Relaxed structures: F-43m GaAs(110) on Pnnm FeP2(010)

3 cells of GaAs(110) on 5 of FeP2(010), with [001] along [101]; the film is strained by +3.2% and −4.6% in the plane and +0.7% along its normal. The learned potential PET-MAD placed the film on the substrate, for up to three pairs of terminations. DFT then relaxed up to 6 Å on each side of the interface, with the rest of the substrate held and the rest of the film rigid, and the same atoms of each slab alone.

The interface (36 As, 40 Fe, 36 Ga and 80 P atoms), relaxed in r2SCAN+rVV10:
192
Lattice="2.7108 4.9182 0 -10.843 4.9182 0 0 0 60.48" pbc="T T F"
P -8.131 4.105 7.63
P -5.42 4.105 7.63
P -2.709 4.105 7.63
P 0.001 4.105 7.63
P -8.131 9.023 7.63
Fe -4.067 2.541 8.464
Fe -1.356 2.541 8.464
Fe 1.354 2.541 8.464
Fe -6.778 7.459 8.464
Fe -4.067 7.459 8.464
P 0.001 0.899 9.076
P -8.132 5.817 9.076
P -5.421 5.817 9.076
P -2.71 5.817 9.076
P 0.001 5.817 9.076
P -6.777 3.309 10.447
P -4.066 3.309 10.447
P -1.356 3.309 10.447
P 1.355 3.309 10.447
P -6.777 8.227 10.447
Fe 0.001 0.005 11.163
Fe -8.132 4.923 11.163
Fe -5.421 4.923 11.163
Fe -2.71 4.923 11.163
Fe 0.001 4.923 11.163
P -1.354 1.607 11.892
P -9.487 6.525 11.892
P -6.776 6.525 11.892
P -4.065 6.525 11.892
P -1.354 6.525 11.892
P -8.132 4.078 13.218
P -5.421 4.078 13.218
P -2.711 4.078 13.218
P 0 4.078 13.218
P -8.132 8.996 13.218
Fe -4.066 2.459 13.953
Fe -1.355 2.459 13.953
Fe 1.355 2.459 13.953
Fe -6.777 7.377 13.953
Fe -4.066 7.377 13.953
P 0 0.84 14.688
P -8.132 5.758 14.688
P -5.421 5.758 14.688
P -2.711 5.758 14.688
P 0 5.758 14.688
P -6.777 3.299 16.029
P -4.066 3.299 16.029
P -1.355 3.299 16.029
P 1.355 3.299 16.029
P -6.777 8.217 16.029
Fe 0 0 16.764
Fe -8.132 4.918 16.764
Fe -5.421 4.918 16.764
Fe -2.711 4.918 16.764
Fe 0 4.918 16.764
P -1.355 1.619 17.498
P -9.488 6.537 17.498
P -6.777 6.537 17.498
P -4.066 6.537 17.498
P -1.355 6.537 17.498
P -8.132 4.078 18.84
P -5.421 4.078 18.84
P -2.711 4.078 18.84
P 0 4.078 18.84
P -8.132 8.996 18.84
Fe -4.066 2.459 19.574
Fe -1.355 2.459 19.574
Fe 1.355 2.459 19.574
Fe -6.777 7.377 19.574
Fe -4.066 7.377 19.574
P 0 0.84 20.309
P -8.132 5.758 20.309
P -5.421 5.758 20.309
P -2.711 5.758 20.309
P 0 5.758 20.309
P -6.777 3.299 21.65
P -4.066 3.299 21.65
P -1.355 3.299 21.65
P 1.355 3.299 21.65
P -6.777 8.217 21.65
Fe 0 0 22.385
Fe -8.132 4.918 22.385
Fe -5.421 4.918 22.385
Fe -2.711 4.918 22.385
Fe 0 4.918 22.385
P -1.355 1.619 23.119
P -9.488 6.537 23.119
P -6.777 6.537 23.119
P -4.066 6.537 23.119
P -1.355 6.537 23.119
P -8.141 4.06 24.441
P -5.4 4.059 24.44
P -2.7 4.057 24.455
P 0.004 4.063 24.463
P -8.128 8.999 24.464
Fe -4.055 2.441 25.209
Fe -1.354 2.449 25.209
Fe -9.474 7.382 25.198
Fe -6.777 7.364 25.204
Fe -4.052 7.383 25.168
P 0.01 0.855 25.946
P 0.018 5.737 25.943
P -8.142 5.755 25.899
P -5.402 5.77 25.883
P -2.693 5.751 25.91
P -6.753 3.373 27.165
P -4.016 3.318 27.269
P -1.357 3.277 27.309
P 1.411 3.319 27.294
P -6.82 8.25 27.299
Fe -8.111 4.917 27.881
Fe -5.375 4.978 27.891
Fe 0.052 0.096 28.006
Fe -0.01 4.891 27.962
Fe -2.738 4.971 27.952
P -6.798 6.448 28.609
P -4.015 6.64 28.555
P -9.459 6.543 28.748
P -1.304 6.516 28.707
P -1.351 1.636 28.825
As 0.413 3.423 30.448
Ga -8.062 9.154 30.351
As -3.315 4.615 30.546
Ga -1.048 5.45 30.823
As -6.725 7.046 30.809
Ga -4.265 6.854 30.867
Ga -0.259 2.305 32.537
As -9.98 5.105 32.532
Ga -7.571 5.494 32.542
As -6.307 3.42 32.63
As -2.658 1.656 32.67
Ga -3.885 3.695 32.698
As 0.47 3.379 34.608
As -3.159 5.035 34.603
As -6.795 6.671 34.572
Ga -4.368 7.123 34.607
Ga -7.944 8.796 34.56
Ga -0.723 5.437 34.656
As -2.707 1.751 36.608
Ga -0.268 2.199 36.609
As -6.321 3.391 36.608
Ga -3.882 3.839 36.609
As -9.936 5.03 36.608
Ga -7.497 5.478 36.609
As 0.456 3.391 38.618
As -3.159 5.03 38.618
Ga -0.72 5.478 38.619
As -6.773 6.67 38.618
Ga -4.334 7.118 38.619
Ga -7.948 8.757 38.619
As -2.707 1.751 40.629
Ga -0.268 2.199 40.63
As -6.321 3.391 40.629
Ga -3.882 3.839 40.63
As -9.936 5.03 40.629
Ga -7.497 5.478 40.63
As 0.456 3.391 42.64
As -3.159 5.03 42.64
Ga -0.72 5.478 42.64
As -6.773 6.67 42.64
Ga -4.334 7.118 42.64
Ga -7.948 8.757 42.64
As -2.707 1.751 44.65
Ga -0.268 2.199 44.651
As -6.321 3.391 44.65
Ga -3.882 3.839 44.651
As -9.936 5.03 44.65
Ga -7.497 5.478 44.651
As 0.456 3.391 46.661
As -3.159 5.03 46.661
Ga -0.72 5.478 46.661
As -6.773 6.67 46.661
Ga -4.334 7.118 46.661
Ga -7.948 8.757 46.661
As -2.716 1.729 48.685
Ga -0.275 2.187 48.653
As -6.331 3.369 48.685
Ga -3.889 3.827 48.653
As -9.945 5.008 48.685
Ga -7.504 5.466 48.653
As 0.47 3.387 50.659
As -3.145 5.026 50.659
As -6.759 6.666 50.659
Ga -0.698 5.483 50.765
Ga -4.313 7.123 50.765
Ga -7.927 8.762 50.765
Ga -0.445 1.823 52.26
Ga -4.059 3.462 52.26
Ga -7.674 5.101 52.26
As -2.763 1.562 52.936
As -6.378 3.202 52.936
As -9.992 4.841 52.936

The strained slab of F-43m GaAs(110) alone (36 As and 36 Ga atoms), relaxed in r2SCAN+rVV10:
72
Lattice="2.7108 4.9182 0 -10.843 4.9182 0 0 0 35.84" pbc="T T F"
As 0.501 3.22 6.618
As -3.112 4.861 6.619
As -6.727 6.5 6.619
Ga -0.793 5.118 7.3
Ga -4.408 6.758 7.3
Ga -8.023 8.397 7.3
Ga -0.154 2.227 8.788
Ga -3.768 3.867 8.788
Ga -7.383 5.506 8.788
As -2.595 1.765 8.895
As -6.209 3.404 8.894
As -9.823 5.043 8.895
As 0.547 3.384 10.862
As -3.067 5.024 10.862
Ga -0.63 5.484 10.906
As -6.681 6.663 10.862
Ga -4.244 7.124 10.906
Ga -7.858 8.763 10.906
As -2.605 1.766 12.893
Ga -0.166 2.214 12.894
As -6.219 3.405 12.893
Ga -3.78 3.853 12.894
As -9.833 5.045 12.893
Ga -7.394 5.493 12.894
As 0.558 3.405 14.904
As -3.057 5.045 14.904
Ga -0.617 5.493 14.905
As -6.671 6.684 14.904
Ga -4.232 7.132 14.905
Ga -7.846 8.772 14.905
As -2.605 1.766 16.915
Ga -0.166 2.214 16.915
As -6.219 3.405 16.915
Ga -3.78 3.853 16.915
As -9.833 5.045 16.915
Ga -7.394 5.493 16.915
As 0.558 3.405 18.925
As -3.057 5.045 18.925
Ga -0.617 5.493 18.926
As -6.671 6.684 18.925
Ga -4.232 7.132 18.926
Ga -7.846 8.772 18.926
As -2.605 1.766 20.936
Ga -0.166 2.214 20.936
As -6.219 3.405 20.936
Ga -3.78 3.853 20.936
As -9.833 5.045 20.936
Ga -7.394 5.493 20.936
As 0.558 3.405 22.946
As -3.057 5.045 22.946
Ga -0.617 5.493 22.947
As -6.671 6.684 22.946
Ga -4.232 7.132 22.947
Ga -7.846 8.772 22.947
Ga -0.173 2.202 24.938
Ga -3.787 3.841 24.938
Ga -7.402 5.481 24.938
As -2.614 1.744 24.971
As -6.228 3.383 24.971
As -9.843 5.023 24.971
As 0.572 3.402 26.945
As -3.042 5.041 26.945
As -6.657 6.681 26.945
Ga -0.596 5.498 27.051
Ga -4.211 7.137 27.051
Ga -7.825 8.777 27.051
Ga -0.343 1.837 28.545
Ga -3.957 3.477 28.545
Ga -7.571 5.116 28.545
As -2.661 1.577 29.222
As -6.275 3.217 29.222
As -9.89 4.856 29.222
